Relaxed structures from a DFT study of As on Si's site at the 90° Shockley partial in Si (Fd-3m)

They can include metastable forms and reference structures, such as a clean host or a free molecule. Learned potentials proposed many of the starting structures, and made any amorphous part.

The defect in the dipole's cell (AsSi575, charge +1), relaxed in r2SCAN:
576
Lattice="18.8602 -18.9094 0.0129 21.0645 18.9094 -0.0214 0 0 15.3992" pbc="T T T"
Si 19.64 -16.153 0.018
Si 21.828 -15.351 0.019
Si 15.071 -12.998 0.014
Si 21.736 -12.994 0.013
Si 17.292 -12.204 0.016
Si 23.921 -12.166 0.012
Si 10.548 -9.865 0.016
Si 17.26 -9.84 0.012
Si 23.896 -9.824 0.007
Si 19.486 -9.056 0.011
Si 19.515 -6.696 0.011
Si 8.258 -5.886 0.01
Si 15.068 -5.899 0.005
Si 21.743 -5.908 0.007
Si 28.336 -5.936 0.024
Si 28.385 -3.589 0.024
Si 15.165 -3.532 0.004
Si 21.846 -3.549 0.006
Si 3.679 -2.76 0.019
Si 17.439 -2.759 0.004
Si 17.737 -0.41 0.014
Si 1.08 0.394 0.029
Si 20.255 2.746 0.006
Si 34.018 2.703 0.011
Si 7.338 2.788 0.001
Si 13.742 2.893 0.016
Si 29.336 3.433 0.041
Si 22.504 3.544 0
Si 36.227 3.547 0.004
Si 15.951 3.604 0.006
Si 29.363 5.83 0.02
Si 16.013 5.939 0.009
Si 22.614 5.902 0.004
Si 31.611 6.643 -0.002
Si 18.223 6.709 0.002
Si 24.86 6.674 0.005
Si 24.892 9.042 0.004
Si 11.642 9.06 -0.01
Si 18.246 9.055 0.004
Si 13.847 9.822 0.025
Si 20.454 9.847 -0.002
Si 27.127 9.826 0.014
Si 20.421 12.203 -0.004
Si 27.102 12.202 0.001
Si 16.02 12.938 -0.011
Si 22.63 12.992 -0.005
Si 22.535 15.351 -0.008
Si 18.104 16.131 -0.011
Si 3.347 -0.401 0.081
Si 7.628 0.425 0.071
Si 13.826 12.155 0.057
Si 30.597 -2.86 0.156
Si 13.347 0.611 0.262
Si 31.135 -0.617 0.654
Si 11.133 0.614 1.254
Si 33.339 -0.607 1.664
Si 11.717 -3.427 1.805
Si 27.655 -0.456 1.848
Si 23.312 0.396 1.844
Si 10.577 2.865 1.759
Si 16.325 -16.149 1.941
Si 18.525 -15.347 1.944
Si 18.422 -12.991 1.938
Si 25.022 -12.963 1.922
Si 13.898 -12.256 1.938
Si 20.629 -12.201 1.936
Si 13.891 -9.864 1.929
Si 20.595 -9.845 1.932
Si 27.185 -9.824 1.906
Si 16.131 -9.065 1.939
Si 29.403 -9.101 1.925
Si 9.431 -9.043 1.942
Si 22.804 -9.048 1.934
Si 29.401 -6.781 1.931
Si 16.163 -6.689 1.941
Si 22.831 -6.698 1.931
Si 9.434 -6.638 1.93
Si 18.411 -5.912 1.937
Si 25.048 -5.92 1.924
Si 11.685 -5.826 1.869
Si 25.134 -3.568 1.919
Si 4.832 -3.537 1.949
Si 18.512 -3.548 1.94
Si 33.749 -2.898 1.928
Si 20.764 -2.758 1.927
Si 14.054 -2.703 1.908
Si 21.038 -0.407 1.916
Si 37.709 0.4 1.914
Si 23.61 2.744 1.918
Si 4.074 2.757 1.933
Si 16.963 2.754 1.936
Si 32.743 3.386 1.93
Si 19.188 3.546 1.932
Si 25.902 3.491 1.895
Si 6.225 3.604 1.905
Si 12.71 3.728 1.921
Si 32.722 5.801 1.919
Si 19.294 5.901 1.929
Si 25.989 5.871 1.923
Si 12.733 6.035 1.93
Si 14.948 6.737 1.934
Si 21.517 6.697 1.927
Si 8.34 6.763 1.862
Si 28.266 9.029 1.938
Si 14.952 9.064 1.945
Si 21.553 9.057 1.926
Si 17.151 9.845 1.929
Si 23.778 9.843 1.925
Si 17.117 12.188 1.927
Si 23.754 12.208 1.923
Si 19.308 12.986 1.922
Si 25.977 13.006 1.926
Si 19.211 15.336 1.914
Si 21.396 16.14 1.915
Si 21.08 18.499 1.926
Si 31.593 -6.017 2.021
Si 27.353 -2.807 1.962
Si 7.056 -2.709 1.956
Si 14.527 -0.375 2.009
Si 4.478 0.411 2
Si 16.745 0.4 1.96
Si 30.393 2.652 2.024
Si 28.251 6.629 1.958
Si 31.576 -3.692 2.087
Si 6.791 -0.342 2.106
Si 29.826 0.346 2.328
Si 11.232 -0.344 3.462
Si 34.252 0.334 3.68
Si 9.467 3.68 3.694
Si 26.087 -9.076 3.839
Si 12.775 -9.035 3.847
Si 26.091 -6.748 3.85
Si 12.789 -6.634 3.824
Si 24.07 -2.792 3.847
Si 10.657 -2.651 3.753
Si 24.218 -0.434 3.822
Si 36.566 -0.42 3.784
Si 1.102 0.402 3.846
As 26.498 0.366 3.771
Si 33.989 2.7 3.829
Si 13.683 2.781 3.827
Si 22.514 3.543 3.844
Si 36.212 3.53 3.836
Si 22.624 5.906 3.847
Si 9.448 6.005 3.764
Si 24.871 6.682 3.843
Si 18.235 9.037 3.85
Si 24.909 9.059 3.845
Si 20.412 12.192 3.848
Si 27.145 12.25 3.846
Si 22.619 12.982 3.846
Si 22.518 15.338 3.84
Si 18.108 16.143 3.837
Si 19.646 -16.149 3.869
Si 21.832 -15.345 3.87
Si 15.064 -13.014 3.858
Si 21.733 -12.995 3.862
Si 17.288 -12.217 3.861
Si 23.925 -12.199 3.857
Si 10.545 -9.873 3.863
Si 17.26 -9.852 3.859
Si 23.888 -9.856 3.855
Si 19.486 -9.066 3.858
Si 19.516 -6.706 3.856
Si 28.307 -6.051 3.854
Si 15.052 -5.873 3.863
Si 21.742 -5.915 3.855
Si 8.321 -5.806 3.864
Si 28.336 -3.744 3.866
Si 21.834 -3.56 3.851
Si 34.817 -3.614 3.879
Si 15.123 -3.496 3.869
Si 8.308 -3.391 3.854
Si 3.654 -2.77 3.864
Si 17.417 -2.746 3.866
Si 3.334 -0.409 3.87
Si 17.718 -0.396 3.921
Si 13.429 0.424 3.901
Si 19.989 0.396 3.872
Si 20.265 2.747 3.854
Si 26.987 2.763 3.872
Si 7.293 2.889 3.856
Si 15.899 3.553 3.857
Si 29.353 5.824 3.916
Si 15.99 5.904 3.859
Si 31.61 6.63 3.854
Si 18.205 6.687 3.852
Si 11.64 6.77 3.851
Si 11.637 9.09 3.858
Si 13.855 9.813 3.877
Si 20.443 9.836 3.851
Si 27.149 9.858 3.855
Si 13.842 12.135 3.91
Si 16.019 12.953 3.861
Si 30.468 -2.88 4.025
Si 29.347 3.419 3.982
Si 7.702 0.599 4.123
Si 29.923 -0.624 4.527
Si 9.905 0.605 5.124
Si 27.726 -0.631 5.557
Si 10.443 2.849 5.627
Si 11.707 -3.437 5.738
Si 33.416 -0.437 5.714
Si 37.696 0.393 5.704
Si 8.355 6.744 5.714
Si 21.101 18.506 5.742
Si 16.3 -16.158 5.786
Si 18.508 -15.359 5.792
Si 18.412 -13.001 5.79
Si 25.021 -12.948 5.796
Si 13.941 -12.209 5.783
Si 20.621 -12.212 5.788
Si 20.585 -9.856 5.786
Si 13.913 -9.833 5.77
Si 27.193 -9.833 5.759
Si 16.149 -9.051 5.781
Si 22.793 -9.066 5.78
Si 29.398 -9.07 5.794
Si 9.429 -9.049 5.79
Si 16.177 -6.684 5.778
Si 22.812 -6.72 5.783
Si 29.398 -6.748 5.802
Si 9.432 -6.648 5.785
Si 25.024 -5.955 5.776
Si 31.602 -6.007 5.843
Si 18.422 -5.91 5.781
Si 11.679 -5.834 5.763
Si 4.817 -3.554 5.78
Si 18.526 -3.551 5.779
Si 25.08 -3.619 5.786
Si 27.289 -2.914 5.763
Si 20.777 -2.758 5.781
Si 33.706 -2.799 5.784
Si 7.026 -2.712 5.77
Si 14.015 -2.697 5.818
Si 21.057 -0.408 5.787
Si 4.316 0.405 5.822
Si 16.586 0.406 5.845
Si 23.298 0.409 5.789
Si 16.95 2.748 5.784
Si 4.078 2.769 5.782
Si 23.59 2.757 5.779
Si 19.185 3.539 5.777
Si 25.863 3.525 5.797
Si 32.864 3.507 5.787
Si 6.235 3.626 5.8
Si 12.656 3.582 5.754
Si 12.701 5.927 5.762
Si 19.292 5.897 5.776
Si 25.974 5.895 5.776
Si 32.784 5.879 5.776
Si 14.913 6.693 5.784
Si 21.519 6.688 5.774
Si 28.229 6.664 5.812
Si 14.935 9.033 5.799
Si 21.553 9.048 5.773
Si 28.257 9.05 5.787
Si 17.142 9.814 5.776
Si 23.779 9.831 5.772
Si 17.12 12.156 5.772
Si 23.749 12.197 5.768
Si 19.304 12.985 5.771
Si 25.97 12.99 5.77
Si 19.215 15.342 5.765
Si 21.402 16.143 5.766
Si 31.582 -3.684 5.9
Si 6.525 -0.377 5.883
Si 14.263 -0.336 5.946
Si 30.642 2.674 5.898
Si 31.233 0.367 6.183
Si 9.812 -0.376 7.309
Si 26.762 0.339 7.549
Si 10.406 -2.684 7.596
Si 24.447 -0.421 7.647
Si 34.517 0.369 7.602
Si 9.463 3.673 7.587
Si 9.44 5.995 7.641
Si 19.64 -16.153 7.718
Si 21.828 -15.351 7.718
Si 15.071 -12.998 7.714
Si 21.737 -12.994 7.713
Si 17.292 -12.205 7.716
Si 23.922 -12.165 7.711
Si 10.548 -9.865 7.716
Si 17.26 -9.84 7.712
Si 23.897 -9.824 7.708
Si 12.784 -9.054 7.697
Si 19.486 -9.056 7.711
Si 26.105 -9.043 7.685
Si 12.812 -6.669 7.674
Si 19.515 -6.696 7.711
Si 26.126 -6.703 7.701
Si 8.258 -5.886 7.709
Si 15.068 -5.899 7.705
Si 21.743 -5.908 7.708
Si 28.337 -5.933 7.718
Si 28.386 -3.585 7.732
Si 34.809 -3.637 7.685
Si 8.183 -3.513 7.698
Si 15.165 -3.532 7.703
Si 21.845 -3.549 7.71
Si 3.678 -2.76 7.719
Si 17.439 -2.759 7.704
Si 24.08 -2.761 7.706
Si 17.737 -0.41 7.711
Si 36.726 -0.414 7.662
Si 1.08 0.394 7.729
Si 19.976 0.396 7.695
Si 20.255 2.746 7.705
Si 27.029 2.695 7.674
Si 34.018 2.703 7.715
Si 7.338 2.788 7.701
Si 13.742 2.893 7.716
Si 29.337 3.433 7.749
Si 22.504 3.543 7.709
Si 36.227 3.547 7.704
Si 15.951 3.604 7.707
Si 29.363 5.83 7.723
Si 16.013 5.939 7.709
Si 22.615 5.902 7.703
Si 31.61 6.643 7.7
Si 11.644 6.737 7.682
Si 18.223 6.709 7.703
Si 24.86 6.673 7.707
Si 24.892 9.042 7.701
Si 11.642 9.06 7.69
Si 18.246 9.055 7.704
Si 13.847 9.822 7.724
Si 20.454 9.847 7.698
Si 27.127 9.826 7.714
Si 20.421 12.203 7.696
Si 27.102 12.202 7.701
Si 16.02 12.938 7.688
Si 22.63 12.992 7.695
Si 22.535 15.351 7.692
Si 18.105 16.131 7.689
Si 3.346 -0.401 7.78
Si 7.628 0.425 7.771
Si 13.827 12.155 7.758
Si 30.601 -2.857 7.857
Si 13.348 0.611 7.962
Si 31.139 -0.616 8.366
Si 11.134 0.614 8.954
Si 33.343 -0.609 9.363
Si 11.717 -3.426 9.505
Si 10.577 2.865 9.459
Si 16.324 -16.149 9.641
Si 18.525 -15.347 9.643
Si 18.422 -12.991 9.638
Si 25.023 -12.963 9.622
Si 13.897 -12.256 9.638
Si 20.629 -12.201 9.636
Si 13.892 -9.864 9.629
Si 20.595 -9.845 9.633
Si 27.185 -9.823 9.606
Si 16.131 -9.065 9.639
Si 29.402 -9.097 9.624
Si 9.43 -9.042 9.643
Si 22.804 -9.047 9.634
Si 29.399 -6.776 9.631
Si 16.164 -6.689 9.641
Si 22.831 -6.697 9.632
Si 9.434 -6.638 9.63
Si 18.411 -5.911 9.637
Si 25.047 -5.916 9.625
Si 11.686 -5.825 9.569
Si 25.138 -3.564 9.63
Si 4.832 -3.537 9.648
Si 18.514 -3.547 9.64
Si 33.749 -2.899 9.628
Si 20.764 -2.755 9.631
Si 14.055 -2.703 9.607
Si 21.042 -0.404 9.613
Si 27.616 -0.435 9.586
Si 23.312 0.39 9.567
Si 37.708 0.4 9.614
Si 23.618 2.738 9.619
Si 4.074 2.757 9.633
Si 16.964 2.754 9.636
Si 32.735 3.385 9.63
Si 19.19 3.545 9.633
Si 25.91 3.49 9.619
Si 6.225 3.604 9.604
Si 12.71 3.729 9.621
Si 32.721 5.8 9.621
Si 19.295 5.9 9.628
Si 25.989 5.867 9.621
Si 12.733 6.036 9.63
Si 14.948 6.737 9.634
Si 21.519 6.696 9.628
Si 8.34 6.764 9.561
Si 28.266 9.028 9.638
Si 14.952 9.064 9.645
Si 21.554 9.056 9.626
Si 17.151 9.845 9.629
Si 23.779 9.842 9.625
Si 17.117 12.188 9.627
Si 23.754 12.207 9.622
Si 19.308 12.986 9.622
Si 25.978 13.006 9.626
Si 19.211 15.336 9.614
Si 21.396 16.14 9.615
Si 21.079 18.499 9.625
Si 31.592 -6.015 9.72
Si 27.353 -2.79 9.657
Si 7.056 -2.709 9.656
Si 14.529 -0.375 9.708
Si 4.477 0.411 9.7
Si 16.747 0.4 9.66
Si 30.387 2.644 9.733
Si 28.25 6.629 9.661
Si 31.576 -3.691 9.79
Si 6.79 -0.342 9.806
Si 29.811 0.338 10.022
Si 11.233 -0.344 11.162
Si 34.252 0.335 11.379
Si 9.467 3.681 11.394
Si 26.087 -9.074 11.538
Si 12.775 -9.033 11.546
Si 26.091 -6.747 11.549
Si 12.79 -6.633 11.524
Si 24.07 -2.763 11.547
Si 10.657 -2.651 11.453
Si 24.294 -0.41 11.523
Si 36.565 -0.42 11.484
Si 1.101 0.402 11.546
Si 26.509 0.37 11.474
Si 33.987 2.701 11.528
Si 13.683 2.781 11.527
Si 22.52 3.54 11.544
Si 36.211 3.53 11.535
Si 22.627 5.903 11.547
Si 9.448 6.005 11.463
Si 24.873 6.682 11.543
Si 18.236 9.037 11.55
Si 24.91 9.058 11.545
Si 20.412 12.192 11.547
Si 27.145 12.25 11.546
Si 22.619 12.981 11.545
Si 22.518 15.338 11.54
Si 18.108 16.143 11.538
Si 19.646 -16.149 11.568
Si 21.832 -15.345 11.569
Si 15.064 -13.013 11.558
Si 21.733 -12.995 11.562
Si 17.288 -12.216 11.561
Si 23.925 -12.198 11.556
Si 10.547 -9.872 11.562
Si 17.26 -9.852 11.558
Si 23.888 -9.855 11.555
Si 19.486 -9.064 11.557
Si 19.518 -6.705 11.556
Si 28.305 -6.043 11.553
Si 15.052 -5.872 11.563
Si 21.742 -5.91 11.555
Si 8.321 -5.806 11.563
Si 28.331 -3.737 11.562
Si 21.845 -3.555 11.551
Si 34.817 -3.614 11.579
Si 15.124 -3.495 11.569
Si 8.309 -3.39 11.553
Si 3.654 -2.77 11.564
Si 17.418 -2.745 11.566
Si 3.333 -0.409 11.57
Si 17.721 -0.396 11.621
Si 13.43 0.424 11.6
Si 19.992 0.395 11.571
Si 20.269 2.746 11.554
Si 26.988 2.696 11.575
Si 7.293 2.89 11.556
Si 15.9 3.552 11.556
Si 29.357 5.821 11.615
Si 15.991 5.904 11.558
Si 31.608 6.633 11.554
Si 18.206 6.686 11.552
Si 11.64 6.772 11.551
Si 11.636 9.093 11.557
Si 13.854 9.814 11.577
Si 20.444 9.836 11.551
Si 27.149 9.858 11.554
Si 13.84 12.136 11.609
Si 16.018 12.953 11.561
Si 30.465 -2.874 11.724
Si 29.324 3.422 11.678
Si 7.702 0.599 11.822
Si 29.909 -0.623 12.229
Si 9.906 0.605 12.823
Si 27.694 -0.623 13.217
Si 10.444 2.849 13.327
Si 11.708 -3.436 13.438
Si 33.414 -0.435 13.414
Si 37.695 0.392 13.404
Si 8.355 6.744 13.413
Si 21.101 18.506 13.442
Si 16.299 -16.158 13.486
Si 18.507 -15.359 13.491
Si 18.411 -13.001 13.489
Si 25.021 -12.948 13.495
Si 13.941 -12.208 13.482
Si 20.62 -12.212 13.488
Si 20.585 -9.856 13.485
Si 13.914 -9.832 13.469
Si 27.193 -9.832 13.458
Si 16.149 -9.05 13.481
Si 22.793 -9.065 13.479
Si 29.397 -9.067 13.494
Si 9.429 -9.049 13.489
Si 16.178 -6.683 13.477
Si 22.813 -6.72 13.48
Si 29.395 -6.744 13.501
Si 9.432 -6.648 13.485
Si 25.023 -5.951 13.474
Si 31.6 -6.005 13.543
Si 18.422 -5.909 13.48
Si 11.679 -5.834 13.462
Si 4.817 -3.554 13.48
Si 18.528 -3.55 13.478
Si 25.085 -3.616 13.474
Si 27.293 -2.902 13.465
Si 20.778 -2.755 13.477
Si 33.704 -2.797 13.483
Si 7.026 -2.712 13.47
Si 14.015 -2.697 13.517
Si 21.061 -0.406 13.489
Si 4.316 0.405 13.521
Si 16.588 0.405 13.545
Si 23.298 0.403 13.467
Si 16.952 2.748 13.484
Si 4.078 2.769 13.482
Si 23.598 2.751 13.478
Si 19.186 3.538 13.475
Si 25.87 3.527 13.475
Si 32.86 3.508 13.485
Si 6.235 3.626 13.499
Si 12.656 3.582 13.453
Si 12.701 5.928 13.461
Si 19.293 5.897 13.476
Si 25.973 5.892 13.478
Si 32.784 5.88 13.473
Si 14.913 6.694 13.483
Si 21.521 6.687 13.472
Si 28.228 6.664 13.508
Si 14.935 9.033 13.498
Si 21.554 9.047 13.473
Si 28.257 9.049 13.486
Si 17.143 9.814 13.476
Si 23.78 9.83 13.472
Si 17.12 12.156 13.472
Si 23.75 12.196 13.468
Si 19.304 12.985 13.47
Si 25.97 12.99 13.469
Si 19.215 15.342 13.465
Si 21.402 16.143 13.466
Si 31.58 -3.683 13.595
Si 6.525 -0.377 13.582
Si 14.265 -0.336 13.646
Si 30.638 2.678 13.585
Si 31.229 0.371 13.871
Si 9.812 -0.376 15.008
Si 26.763 0.335 15.228
Si 10.406 -2.684 15.295
Si 24.448 -0.421 15.331
Si 34.516 0.369 15.302
Si 9.463 3.673 15.286
Si 9.44 5.995 15.34
Si 12.784 -9.054 15.396
Si 26.104 -9.045 15.384
Si 12.812 -6.669 15.374
Si 26.125 -6.705 15.397
Si 34.808 -3.636 15.383
Si 8.183 -3.513 15.398
Si 24.08 -2.761 15.394
Si 36.725 -0.414 15.363
Si 19.976 0.396 15.392
Si 27.029 2.693 15.358
Si 11.644 6.737 15.381
